Relaxed structures from a DFT study of the In vacancy at the perfect screw dislocation in InP (F-43m)

They can include metastable forms and reference structures, such as a clean host or a free molecule. Learned potentials proposed many of the starting structures, and made any amorphous part.

The defect in the dipole's cell (In287P288, charge -3), relaxed in r2SCAN:
575
Lattice="22.1075 -20.4519 2.0873 21.4886 20.4519 -2.0897 0 0 16.707" pbc="T T T"
In 31.328 10.67 -1.013
P 14.395 9.714 -0.796
P 28.905 9.85 -0.795
In 14.378 7.149 -0.716
P 26.494 6.434 -0.606
P 21.653 9.803 -0.569
In 16.8 10.587 -0.636
In 24.065 10.68 -0.612
P 16.801 13.147 -0.596
In 26.478 14.122 -0.624
P 19.249 6.368 -0.549
In 21.655 7.243 -0.524
P 24.062 13.239 -0.533
In 19.206 14.022 -0.505
In 19.258 3.808 -0.389
P 19.184 16.576 -0.337
In 21.586 17.459 -0.316
In 42.361 0.413 0.04
In 24.21 0.46 -0.004
P 21.503 20.007 -0.022
In 6.092 0.477 0.13
P 26.77 -3.773 0.428
In 14.651 -3.042 0.415
P 5.936 3.024 0.417
In 37.394 3.746 0.447
In 29.204 -2.931 0.563
P 34.986 2.845 0.62
In 8.37 3.794 0.658
In 12.285 -6.459 0.836
P 12.297 -3.951 0.849
P 8.337 6.383 0.779
P 31.621 -7.202 0.875
In 32.555 7.219 0.928
P 10.747 9.77 1.012
P 32.552 9.782 1.03
In 10.752 7.194 1.104
P 9.848 -7.228 1.208
P 30.125 6.456 1.226
In 13.165 10.595 1.243
In 34.005 -6.318 1.256
P 13.192 2.828 1.342
In 27.693 10.684 1.33
P 33.922 -3.719 1.405
In 30.154 3.914 1.425
P 15.602 6.308 1.406
P 27.687 13.241 1.43
In 18.008 7.183 1.521
In 25.28 7.274 1.492
P 18.014 9.747 1.465
P 25.274 9.831 1.465
In 20.422 10.624 1.52
In 15.571 14.013 1.472
In 36.38 -3.015 1.65
In 7.415 -2.844 1.618
P 27.743 3.022 1.639
In 15.579 3.732 1.556
P 22.871 6.4 1.57
P 20.416 13.183 1.58
In 22.824 14.06 1.573
P 4.988 -3.773 1.67
P 20.487 2.961 1.728
In 22.889 3.842 1.73
P 10.986 -0.772 1.839
P 22.793 16.613 1.753
In 13.269 0.261 1.926
P 36.187 -0.476 2.024
P 18.183 -0.472 2.089
P 25.458 -0.384 2.093
In 2.403 0.447 2.081
In 20.571 0.413 2.053
In 38.633 0.381 2.112
P 7.278 -0.331 2.23
In 27.889 0.495 2.217
P 20.807 -17.488 2.408
In 23.215 -16.606 2.416
P 23.114 -3.825 2.391
In 18.266 -3.018 2.385
P 15.874 -3.893 2.52
In 25.513 -2.923 2.467
P 38.631 2.923 2.503
In 4.739 3.864 2.521
P 23.185 -14.048 2.566
In 18.322 -13.262 2.608
In 25.597 -13.181 2.644
In 20.732 -9.821 2.616
P 20.729 -7.263 2.56
In 23.135 -6.379 2.57
P 15.912 -14.14 2.71
P 18.325 -10.702 2.671
P 25.592 -10.616 2.672
P 28.008 -7.171 2.726
In 15.884 -6.441 2.672
In 28.001 -9.731 2.813
P 30.453 -3.72 2.759
In 13.483 -9.849 2.889
P 13.481 -7.3 2.925
In 30.423 -6.286 2.922
P 9.549 3.087 2.857
In 33.626 3.71 2.85
P 33.771 6.298 2.949
In 11.07 -2.966 3.003
P 31.356 2.633 3.201
In 31.33 10.644 3.167
P 35.275 -7.296 3.3
In 8.618 -6.341 3.35
In 9.547 0.559 3.333
In 11.978 3.755 3.349
P 11.98 6.338 3.252
In 28.926 7.252 3.373
P 14.378 9.758 3.376
P 28.909 9.815 3.389
In 14.386 7.188 3.458
In 16.791 10.602 3.535
In 26.455 14.087 3.545
P 8.644 -3.796 3.604
In 32.777 -2.78 3.625
P 19.234 6.346 3.627
P 26.499 6.43 3.568
P 21.64 9.786 3.607
In 24.051 10.659 3.567
P 16.784 13.163 3.571
P 24.042 13.216 3.643
P 37.66 -3.885 3.7
P 16.836 2.901 3.699
In 26.52 3.872 3.719
In 21.642 7.225 3.651
In 19.192 14.031 3.671
In 3.715 -2.955 3.787
In 40.061 -3.018 3.841
P 24.114 2.997 3.827
In 19.24 3.784 3.787
P 19.16 16.587 3.836
In 21.564 17.468 3.862
P 39.984 -0.468 4.109
P 21.815 -0.444 4.146
In 16.87 0.356 4.121
In 24.201 0.445 4.133
P 14.451 -0.513 4.185
P 3.524 -0.421 4.175
P 29.298 -0.266 4.209
In 42.377 0.417 4.156
P 21.439 20.015 4.16
In 35.054 0.347 4.282
In 5.908 0.44 4.265
P 24.435 -17.455 4.482
In 19.556 -16.658 4.513
P 19.498 -3.878 4.479
In 21.893 -2.989 4.458
In 19.513 -6.429 4.646
P 26.733 -3.791 4.591
In 14.647 -3.036 4.606
P 5.944 3.013 4.606
In 37.39 3.77 4.64
P 19.546 -14.099 4.678
P 26.807 -14.027 4.737
In 21.955 -13.218 4.656
P 21.951 -10.659 4.704
In 24.361 -9.782 4.743
P 17.112 -7.312 4.74
P 24.356 -7.225 4.675
In 29.09 -2.761 4.671
In 14.689 -13.303 4.839
In 17.107 -9.866 4.774
In 26.763 -6.338 4.776
P 32.666 -0.392 4.85
P 35.001 2.897 4.826
In 29.221 -13.177 4.912
P 14.704 -10.744 4.932
P 29.209 -10.616 4.913
In 8.333 3.964 4.894
P 31.63 -7.242 5.041
In 12.248 -6.441 5.041
P 8.31 6.504 4.971
In 31.63 -9.802 5.145
P 12.259 -3.888 5.052
In 32.526 7.17 5.077
P 32.543 9.741 5.207
P 10.748 9.793 5.192
In 30.211 3.626 5.305
In 10.754 7.224 5.288
P 9.832 -7.249 5.389
In 34.07 -6.525 5.393
P 30.144 6.265 5.378
P 34.13 -4.009 5.471
In 13.168 10.599 5.457
In 27.689 10.684 5.494
P 13.192 2.819 5.559
P 15.6 6.307 5.578
P 18.011 9.75 5.633
P 25.274 9.825 5.642
P 27.678 13.24 5.604
In 15.592 3.731 5.746
P 22.87 6.399 5.744
In 18.008 7.184 5.696
In 25.281 7.264 5.661
In 20.421 10.625 5.693
P 20.414 13.185 5.75
In 15.575 13.992 5.665
In 22.824 14.064 5.747
P 4.928 -3.814 5.842
In 36.477 -3.056 5.822
In 7.345 -2.945 5.751
P 27.744 2.996 5.787
P 20.495 2.96 5.899
In 22.896 3.84 5.896
P 22.789 16.619 5.924
In 27.796 0.428 6.079
P 18.207 -0.488 6.19
P 36.543 -0.518 6.155
In 20.587 0.41 6.191
In 9.385 0.586 6.166
P 25.389 -0.41 6.26
In 38.872 0.405 6.26
In 2.342 0.453 6.29
P 7.057 -0.441 6.352
In 13.319 0.306 6.35
In 18.277 -3.029 6.549
P 20.799 -17.49 6.57
In 23.204 -16.61 6.576
P 23.107 -3.837 6.578
In 25.506 -2.943 6.633
P 23.18 -14.052 6.735
P 20.73 -7.268 6.742
In 23.135 -6.389 6.747
P 15.891 -3.925 6.672
P 38.676 2.932 6.667
In 4.712 3.88 6.67
In 18.327 -13.256 6.785
In 25.59 -13.177 6.814
P 25.58 -10.619 6.842
In 20.735 -9.824 6.794
In 15.892 -6.476 6.834
P 30.407 -3.791 6.845
P 15.921 -14.122 6.904
P 18.328 -10.699 6.853
P 27.985 -7.199 6.89
In 13.479 -9.902 7.044
In 27.992 -9.754 6.974
P 33.004 -0.668 7.047
P 9.511 3.035 7.006
In 33.731 3.749 7.007
P 13.493 -7.354 7.069
In 30.399 -6.337 7.07
P 33.761 6.326 7.131
In 11.043 -3.136 7.203
In 31.325 10.636 7.332
P 11.964 6.339 7.428
P 35.27 -7.295 7.547
In 8.611 -6.363 7.528
In 32.84 -3.169 7.477
P 31.329 2.946 7.531
In 11.933 3.764 7.525
In 28.927 7.228 7.456
P 28.909 9.797 7.535
P 11.136 -0.608 7.611
In 14.386 7.161 7.637
P 14.395 9.722 7.553
P 26.506 6.414 7.734
In 16.801 10.587 7.716
In 24.06 10.676 7.739
In 26.465 14.111 7.721
P 8.605 -3.807 7.765
P 19.25 6.371 7.803
In 21.658 7.243 7.824
P 21.648 9.803 7.783
P 16.8 13.146 7.753
P 24.05 13.235 7.819
In 19.204 14.021 7.85
P 37.671 -3.907 7.918
P 16.883 2.927 7.879
In 26.543 3.852 7.868
In 40.064 -3.024 8.038
In 3.705 -2.94 7.967
P 24.125 3.003 7.999
In 19.277 3.813 7.96
P 19.179 16.575 8.017
In 21.579 17.459 8.044
In 35.17 0.323 8.165
P 14.754 -0.546 8.327
P 3.552 -0.401 8.349
P 21.79 -0.438 8.323
P 28.902 -0.42 8.304
In 17.087 0.391 8.281
In 24.178 0.456 8.302
P 21.471 20.005 8.341
P 39.987 -0.478 8.359
In 42.367 0.417 8.379
In 5.943 0.495 8.463
In 31.261 0.521 8.483
In 21.884 -2.984 8.634
P 24.412 -17.447 8.656
In 19.584 -16.637 8.69
P 19.49 -3.874 8.658
In 21.968 -13.212 8.832
In 19.511 -6.428 8.823
P 26.752 -3.798 8.767
In 14.699 -3.078 8.768
P 5.902 3.047 8.77
In 37.407 3.744 8.799
P 19.562 -14.084 8.853
P 26.798 -14.01 8.912
P 21.959 -10.655 8.882
In 24.368 -9.781 8.923
P 17.109 -7.308 8.923
P 24.359 -7.225 8.855
In 26.768 -6.348 8.95
In 29.17 -2.916 8.86
In 14.686 -13.281 9.022
In 17.105 -9.864 8.954
P 35.012 2.822 8.974
In 8.299 3.924 9.031
In 29.196 -13.12 9.117
P 14.694 -10.721 9.126
P 29.206 -10.568 9.099
P 8.306 6.48 9.129
P 31.629 -7.21 9.216
In 12.29 -6.552 9.201
P 12.35 -4.033 9.168
In 31.639 -9.776 9.327
In 32.556 7.231 9.26
P 10.747 9.792 9.366
P 32.553 9.793 9.39
In 10.742 7.225 9.466
P 9.842 -7.257 9.558
In 34.035 -6.392 9.597
In 30.136 3.944 9.597
P 30.12 6.482 9.569
In 13.174 10.585 9.606
In 27.708 10.696 9.649
P 34.012 -3.809 9.707
P 13.236 2.899 9.701
P 15.617 6.342 9.764
In 25.296 7.279 9.822
P 18.02 9.762 9.821
P 25.289 9.839 9.81
P 27.706 13.261 9.766
In 15.584 13.996 9.832
In 7.348 -2.868 9.937
P 11.139 -0.603 9.88
In 15.634 3.776 9.918
P 22.884 6.411 9.917
In 18.027 7.201 9.877
In 20.43 10.633 9.875
P 20.418 13.191 9.937
In 22.828 14.065 9.93
P 4.942 -3.783 10.013
In 36.444 -3.045 9.997
P 27.75 3.018 9.976
P 20.509 2.97 10.078
In 22.908 3.853 10.068
P 22.791 16.618 10.113
P 36.3 -0.497 10.33
In 13.467 0.381 10.288
P 18.237 -0.473 10.422
P 25.356 -0.408 10.44
In 20.612 0.423 10.4
In 38.722 0.383 10.443
In 27.738 0.46 10.369
P 7.181 -0.345 10.492
In 2.357 0.456 10.457
In 18.289 -3.02 10.737
P 20.807 -17.486 10.753
In 23.208 -16.6 10.764
P 23.109 -3.833 10.75
In 25.509 -2.946 10.804
P 38.664 2.922 10.847
P 23.182 -14.043 10.918
P 20.732 -7.268 10.918
In 23.136 -6.387 10.924
P 15.901 -3.909 10.873
In 4.714 3.878 10.877
In 18.329 -13.264 10.961
In 25.591 -13.171 10.998
P 18.331 -10.705 11.028
P 25.588 -10.609 11.025
In 20.737 -9.825 10.971
In 15.899 -6.457 11.02
P 15.921 -14.144 11.07
P 28.002 -7.167 11.076
P 30.46 -3.749 11.075
In 11.059 -2.976 11.139
P 9.55 3.192 11.143
In 33.787 3.782 11.148
In 13.488 -9.853 11.249
In 27.995 -9.725 11.165
P 13.496 -7.304 11.299
In 30.426 -6.322 11.265
In 9.426 0.646 11.323
P 33.787 6.35 11.298
In 31.306 0.583 11.411
In 31.338 10.699 11.513
P 11.982 6.375 11.6
P 35.287 -7.312 11.67
In 8.637 -6.309 11.689
P 31.351 3.126 11.682
In 11.997 3.802 11.711
In 28.903 7.321 11.685
P 14.383 9.773 11.744
P 28.912 9.874 11.731
In 14.395 7.206 11.822
P 8.664 -3.739 11.9
In 32.843 -3.043 11.871
P 26.501 6.447 11.915
In 16.8 10.609 11.896
In 24.068 10.671 11.915
P 16.789 13.169 11.939
In 26.477 14.1 11.894
In 26.519 3.889 12.039
P 19.255 6.366 11.982
In 21.661 7.24 12.001
P 21.656 9.8 11.96
P 24.061 13.227 11.994
In 19.199 14.036 12.033
P 37.681 -3.9 12.068
P 16.878 2.931 12.052
In 19.278 3.807 12.14
In 3.711 -2.95 12.153
In 40.08 -3.021 12.207
P 24.119 3.013 12.181
P 19.166 16.592 12.208
In 21.574 17.472 12.231
P 14.581 -0.509 12.447
P 39.998 -0.471 12.483
P 3.525 -0.415 12.524
P 21.809 -0.435 12.521
P 29.078 -0.325 12.479
In 16.967 0.39 12.45
In 35.304 0.386 12.55
In 42.388 0.418 12.538
In 24.183 0.467 12.503
P 21.464 20.019 12.537
In 5.908 0.449 12.61
P 24.416 -17.447 12.839
P 19.505 -3.868 12.841
In 21.9 -2.982 12.818
In 19.581 -16.649 12.867
P 26.75 -3.773 12.944
In 14.639 -3.042 12.931
P 5.947 3.021 12.939
P 19.558 -14.091 13.034
In 21.966 -13.211 13.015
P 24.365 -7.213 13.033
In 19.521 -6.421 13.002
In 29.147 -2.858 13.028
P 32.996 -0.619 12.975
In 37.453 3.785 12.985
P 26.798 -14.014 13.094
P 21.96 -10.651 13.062
In 17.121 -9.853 13.129
In 24.37 -9.773 13.103
P 17.121 -7.3 13.1
In 26.774 -6.333 13.134
P 35.055 2.895 13.148
In 14.715 -13.272 13.19
In 8.339 3.97 13.239
In 29.201 -13.141 13.284
P 14.716 -10.719 13.297
P 29.201 -10.587 13.276
P 12.211 -3.758 13.312
P 8.313 6.511 13.317
P 31.633 -7.241 13.401
In 12.244 -6.332 13.363
In 32.557 7.239 13.43
In 31.63 -9.802 13.507
P 10.749 9.796 13.553
P 32.551 9.801 13.557
P 9.844 -7.19 13.739
In 10.758 7.225 13.655
In 34.081 -6.563 13.77
In 30.097 3.942 13.779
P 30.121 6.485 13.752
In 13.166 10.606 13.828
P 34.136 -4.042 13.859
P 13.237 2.862 13.857
P 15.62 6.332 13.931
In 27.697 10.721 13.852
In 25.286 7.28 14.016
P 18.025 9.764 13.99
P 25.286 9.84 13.995
In 20.434 10.635 14.048
P 27.703 13.276 13.96
In 15.57 13.996 14.03
In 7.383 -2.907 14.112
In 15.616 3.762 14.093
P 22.878 6.409 14.1
In 18.024 7.201 14.051
P 20.43 13.194 14.106
In 22.842 14.072 14.101
P 4.964 -3.801 14.185
In 36.492 -3.082 14.181
In 9.512 0.502 14.156
P 27.72 3.06 14.155
P 20.501 2.968 14.261
In 22.9 3.852 14.258
P 22.821 16.628 14.28
P 36.56 -0.535 14.54
In 13.31 0.299 14.491
In 27.768 0.517 14.501
P 18.2 -0.468 14.569
P 7.155 -0.399 14.636
P 25.402 -0.397 14.617
In 20.584 0.419 14.572
In 38.897 0.4 14.638
In 2.382 0.447 14.669
P 20.805 -17.488 14.933
In 23.208 -16.607 14.946
P 23.124 -3.819 14.938
In 18.259 -3.014 14.898
P 15.87 -3.896 15.023
In 25.53 -2.939 15.002
P 38.685 2.928 15.03
In 4.734 3.862 15.029
P 23.185 -14.049 15.097
In 18.343 -13.243 15.141
P 20.738 -7.254 15.101
In 23.144 -6.375 15.107
In 25.594 -13.176 15.183
P 18.337 -10.686 15.211
P 25.584 -10.616 15.205
In 20.744 -9.811 15.152
In 15.888 -6.443 15.183
P 30.4 -3.789 15.218
P 32.998 -0.63 15.217
P 15.935 -14.111 15.255
In 27.995 -9.752 15.35
P 27.985 -7.192 15.255
P 9.532 2.941 15.267
In 33.809 3.792 15.317
In 13.482 -9.832 15.388
P 13.476 -7.28 15.399
In 30.402 -6.351 15.435
P 33.772 6.357 15.474
In 11.086 -2.904 15.563
P 11.237 -0.4 15.666
In 32.822 -3.147 15.828
In 11.932 3.7 15.848
P 11.968 6.3 15.773
P 35.26 -7.284 15.937
In 8.635 -6.29 15.891
P 31.343 3.171 15.86
In 28.898 7.297 15.882
In 31.015 0.715 15.996
P 8.659 -3.737 16.122
P 16.867 2.918 16.231
P 37.651 -3.901 16.299
In 3.748 -2.939 16.329
In 26.519 3.878 16.273
In 40.051 -3.02 16.404
P 24.115 3.004 16.363
In 35.187 0.388 16.509
P 14.665 -0.522 16.647
P 3.66 -0.396 16.699
P 21.805 -0.426 16.695
P 28.921 -0.391 16.715
In 17.004 0.37 16.653
P 39.97 -0.477 16.751
P 24.426 -17.451 17.018
P 19.481 -3.858 17.009
In 21.88 -2.974 16.992
In 19.593 -16.633 17.053
P 19.564 -14.081 17.211
In 21.971 -13.207 17.192
P 21.963 -10.649 17.239
P 24.368 -7.214 17.212
In 19.505 -6.412 17.177
P 26.812 -14.025 17.271
In 17.107 -9.841 17.307
In 24.372 -9.773 17.283
P 17.1 -7.285 17.276
In 26.776 -6.331 17.318
In 14.7 -13.25 17.369
In 29.22 -13.156 17.493
P 14.692 -10.689 17.463
P 29.215 -10.594 17.465
In 31.64 -9.774 17.69
